Relaxed structures from a DFT study of O2 adsorbed on bare α-MoO3(010)

They can include metastable forms and reference structures, such as a clean host or a free molecule. Learned potentials proposed many of the starting structures, and made any amorphous part.

A slab (Mo18O56, net moment 2 μB), relaxed in r2SCAN+rVV10 with the first 27 atoms held:
74
Lattice="11.0355 0 0 0 11.7096 0 0 0 23" pbc="T T F"
O 2.753 3.767 5
O 6.432 3.767 5
O 10.111 3.767 5
O 2.753 7.671 5
O 6.432 7.671 5
O 10.111 7.671 5
O 2.753 11.574 5
O 6.432 11.574 5
O 10.111 11.574 5
Mo 2.754 3.602 6.657
Mo 6.432 3.602 6.657
Mo 10.111 3.602 6.657
Mo 2.754 7.505 6.657
Mo 6.432 7.505 6.657
Mo 10.111 7.505 6.657
Mo 2.754 11.409 6.657
Mo 6.432 11.409 6.657
Mo 10.111 11.409 6.657
O 2.754 1.868 6.876
O 6.432 1.868 6.876
O 10.111 1.868 6.876
O 2.754 5.771 6.876
O 6.432 5.771 6.876
O 10.111 5.771 6.876
O 2.754 9.674 6.876
O 6.432 9.674 6.876
O 10.111 9.674 6.876
O 0.913 -0.001 7.198
O 8.273 -0.001 7.198
O 0.913 3.896 7.197
O 4.593 3.9 7.191
O 8.274 3.896 7.197
O 0.915 7.804 7.191
O 4.593 7.803 7.193
O 8.271 7.804 7.19
O 4.593 11.707 7.189
O 2.755 3.897 9.024
O 6.431 3.897 9.024
O 2.755 7.799 9.028
O 6.431 7.799 9.027
O 10.111 7.799 9.024
O 2.756 11.705 9.02
O 6.43 11.705 9.02
O 10.111 11.707 9.046
O 10.111 3.894 9.06
O 4.593 2.027 9.339
O 0.913 5.932 9.321
O 4.593 5.93 9.342
O 8.273 5.932 9.321
O 0.915 9.829 9.33
O 4.593 9.833 9.34
O 8.271 9.829 9.33
O 0.918 2.026 9.379
O 8.269 2.026 9.38
Mo 0.919 0.286 9.571
Mo 4.593 0.292 9.562
Mo 8.267 0.286 9.571
Mo 0.92 4.201 9.573
Mo 4.593 4.195 9.564
Mo 8.266 4.201 9.572
Mo 0.914 8.096 9.56
Mo 4.593 8.098 9.565
Mo 8.272 8.096 9.559
O 0.954 0.086 11.224
O 4.593 0.128 11.219
O 8.232 0.085 11.224
O 4.593 4.029 11.222
O 0.963 4.077 11.233
O 8.223 4.078 11.233
O 0.912 7.933 11.218
O 4.593 7.936 11.223
O 8.274 7.933 11.217
O 10.11 2.103 12.087
O 10.092 1.976 13.284

A slab (Mo18O56, net moment 2 μB), relaxed in r2SCAN+rVV10 with the first 27 atoms held:
74
Lattice="11.0355 0 0 0 11.7096 0 0 0 23" pbc="T T F"
O 2.753 3.767 5
O 6.432 3.767 5
O 10.111 3.767 5
O 2.753 7.671 5
O 6.432 7.671 5
O 10.111 7.671 5
O 2.753 11.574 5
O 6.432 11.574 5
O 10.111 11.574 5
Mo 2.754 3.602 6.657
Mo 6.432 3.602 6.657
Mo 10.111 3.602 6.657
Mo 2.754 7.505 6.657
Mo 6.432 7.505 6.657
Mo 10.111 7.505 6.657
Mo 2.754 11.409 6.657
Mo 6.432 11.409 6.657
Mo 10.111 11.409 6.657
O 2.754 1.868 6.876
O 6.432 1.868 6.876
O 10.111 1.868 6.876
O 2.754 5.771 6.876
O 6.432 5.771 6.876
O 10.111 5.771 6.876
O 2.754 9.674 6.876
O 6.432 9.674 6.876
O 10.111 9.674 6.876
O 0.915 3.9 7.19
O 4.595 3.902 7.197
O 8.27 3.902 7.197
O 0.915 7.803 7.192
O 4.595 7.8 7.197
O 8.27 7.799 7.196
O 0.915 11.707 7.193
O 4.593 11.708 7.191
O 8.272 11.707 7.191
O 2.752 3.898 9.021
O 6.432 3.9 9.044
O 10.112 3.898 9.021
O 2.753 7.8 9.025
O 10.112 7.8 9.024
O 2.753 11.703 9.028
O 6.432 11.703 9.025
O 10.112 11.702 9.028
O 6.432 7.798 9.056
O 0.914 2.027 9.34
O 4.593 2.023 9.331
O 8.272 2.022 9.33
O 0.915 5.93 9.339
O 0.915 9.833 9.342
O 4.594 9.835 9.325
O 8.27 9.835 9.322
O 4.59 5.929 9.374
O 8.273 5.93 9.379
Mo 0.914 0.292 9.565
Mo 4.593 0.29 9.561
Mo 8.271 0.289 9.56
Mo 0.914 4.195 9.562
Mo 4.589 4.19 9.57
Mo 8.275 4.19 9.57
Mo 0.915 8.098 9.564
Mo 4.589 8.103 9.571
Mo 8.277 8.104 9.572
O 0.914 0.13 11.223
O 4.595 0.128 11.219
O 8.27 0.127 11.218
O 0.914 4.031 11.22
O 4.559 3.994 11.224
O 8.306 3.99 11.224
O 0.915 7.932 11.221
O 4.551 7.973 11.232
O 8.316 7.979 11.232
O 6.452 6.005 12.213
O 5.908 5.968 13.287

A slab (Mo18O56, net moment 2 μB), relaxed in r2SCAN+rVV10 with the first 27 atoms held:
74
Lattice="11.0355 0 0 0 11.7096 0 0 0 23" pbc="T T F"
O 2.753 3.767 5
O 6.432 3.767 5
O 10.111 3.767 5
O 2.753 7.671 5
O 6.432 7.671 5
O 10.111 7.671 5
O 2.753 11.574 5
O 6.432 11.574 5
O 10.111 11.574 5
Mo 2.754 3.602 6.657
Mo 6.432 3.602 6.657
Mo 10.111 3.602 6.657
Mo 2.754 7.505 6.657
Mo 6.432 7.505 6.657
Mo 10.111 7.505 6.657
Mo 2.754 11.409 6.657
Mo 6.432 11.409 6.657
Mo 10.111 11.409 6.657
O 2.754 1.868 6.876
O 6.432 1.868 6.876
O 10.111 1.868 6.876
O 2.754 5.771 6.876
O 6.432 5.771 6.876
O 10.111 5.771 6.876
O 2.754 9.674 6.876
O 6.432 9.674 6.876
O 10.111 9.674 6.876
O 0.916 -0.001 7.197
O 4.591 -0.001 7.198
O 0.916 3.897 7.197
O 4.591 3.896 7.196
O 8.272 3.9 7.191
O 0.914 7.803 7.191
O 4.593 7.804 7.191
O 8.271 7.803 7.193
O 8.271 11.707 7.19
O 6.433 3.897 9.025
O 10.11 3.897 9.024
O 2.754 7.799 9.025
O 6.434 7.799 9.028
O 10.11 7.799 9.028
O 2.754 11.706 9.044
O 6.434 11.705 9.021
O 10.109 11.704 9.021
O 2.754 3.895 9.057
O 8.272 2.027 9.339
O 0.915 5.931 9.325
O 4.592 5.932 9.322
O 8.272 5.93 9.342
O 0.914 9.83 9.331
O 4.593 9.829 9.33
O 8.271 9.833 9.34
O 0.912 2.026 9.374
O 4.595 2.026 9.38
Mo 0.911 0.287 9.569
Mo 4.597 0.286 9.571
Mo 8.272 0.292 9.562
Mo 0.91 4.2 9.571
Mo 4.598 4.2 9.573
Mo 8.272 4.194 9.563
Mo 0.915 8.096 9.56
Mo 4.593 8.095 9.56
Mo 8.271 8.098 9.564
O 0.88 0.091 11.223
O 4.627 0.086 11.224
O 8.272 0.128 11.22
O 8.272 4.029 11.221
O 0.871 4.069 11.232
O 4.638 4.077 11.233
O 0.916 7.934 11.218
O 4.591 7.933 11.218
O 8.271 7.936 11.222
O 2.773 2.104 12.192
O 2.273 2.048 13.285

A slab (Mo18O56, net moment 2 μB), relaxed in r2SCAN+rVV10 with the first 27 atoms held:
74
Lattice="11.0355 0 0 0 11.7096 0 0 0 23" pbc="T T F"
O 2.753 3.767 5
O 6.432 3.767 5
O 10.111 3.767 5
O 2.753 7.671 5
O 6.432 7.671 5
O 10.111 7.671 5
O 2.753 11.574 5
O 6.432 11.574 5
O 10.111 11.574 5
Mo 2.754 3.602 6.657
Mo 6.432 3.602 6.657
Mo 10.111 3.602 6.657
Mo 2.754 7.505 6.657
Mo 6.432 7.505 6.657
Mo 10.111 7.505 6.657
Mo 2.754 11.409 6.657
Mo 6.432 11.409 6.657
Mo 10.111 11.409 6.657
O 2.754 1.868 6.876
O 6.432 1.868 6.876
O 10.111 1.868 6.876
O 2.754 5.771 6.876
O 6.432 5.771 6.876
O 10.111 5.771 6.876
O 2.754 9.674 6.876
O 6.432 9.674 6.876
O 10.111 9.674 6.876
O 0.916 3.902 7.197
O 4.591 3.902 7.197
O 8.271 3.9 7.189
O 0.916 7.799 7.197
O 4.591 7.8 7.197
O 8.271 7.802 7.191
O 0.914 11.707 7.191
O 4.593 11.708 7.191
O 8.271 11.707 7.192
O 2.754 3.9 9.045
O 6.434 3.898 9.021
O 10.109 3.898 9.021
O 6.433 7.8 9.025
O 10.11 7.8 9.025
O 2.754 11.703 9.026
O 6.433 11.703 9.028
O 10.11 11.702 9.028
O 2.754 7.798 9.056
O 0.914 2.023 9.332
O 4.594 2.023 9.332
O 8.272 2.026 9.34
O 8.272 5.93 9.339
O 0.916 9.834 9.324
O 4.592 9.834 9.324
O 8.271 9.833 9.342
O 0.912 5.93 9.375
O 4.595 5.93 9.375
Mo 0.915 0.289 9.561
Mo 4.593 0.289 9.561
Mo 8.272 0.292 9.565
Mo 0.91 4.19 9.57
Mo 4.597 4.19 9.57
Mo 8.271 4.195 9.562
Mo 0.91 8.103 9.571
Mo 4.598 8.103 9.572
Mo 8.272 8.098 9.563
O 0.916 0.127 11.219
O 4.591 0.127 11.219
O 8.272 0.129 11.223
O 0.879 3.994 11.224
O 4.628 3.994 11.224
O 8.271 4.031 11.22
O 8.272 7.933 11.221
O 0.873 7.975 11.232
O 4.635 7.975 11.232
O 2.754 5.996 12.205
O 2.754 6.435 13.326
